Relaxed structures from a DFT study of gaseous OsBr4; name: osmium tetrabromide

They can include metastable forms and fragments. An ion may have rearranged or come apart. Learned potentials proposed many of the starting structures.

The neutral form of OsBr4 (4 Br and 1 Os atoms, singlet), relaxed in ωB97X-D3(BJ):
5
pbc="F F F"
Os 0 0.002 0
Br -0.419 -0.082 2.285
Br -1.783 -0.95 -1.149
Br 0.259 2.216 -0.661
Br 1.942 -1.185 -0.475

The cation of OsBr4 (4 Br and 1 Os atoms, charge +1, doublet), relaxed in ωB97X-D3(BJ):
5
pbc="F F F"
Os 0 -0.001 0
Br -0.464 -0.15 2.227
Br -1.635 -1.02 -1.22
Br 0.088 2.185 -0.643
Br 2.01 -1.015 -0.364

The anion of OsBr4 (4 Br and 1 Os atoms, charge -1, quartet), relaxed in ωB97X-D3(BJ):
5
pbc="F F F"
Os 0.002 0.001 0.001
Br -1.656 0.752 1.606
Br -1.183 -2.104 -0.232
Br 1.183 2.107 0.232
Br 1.654 -0.756 -1.607
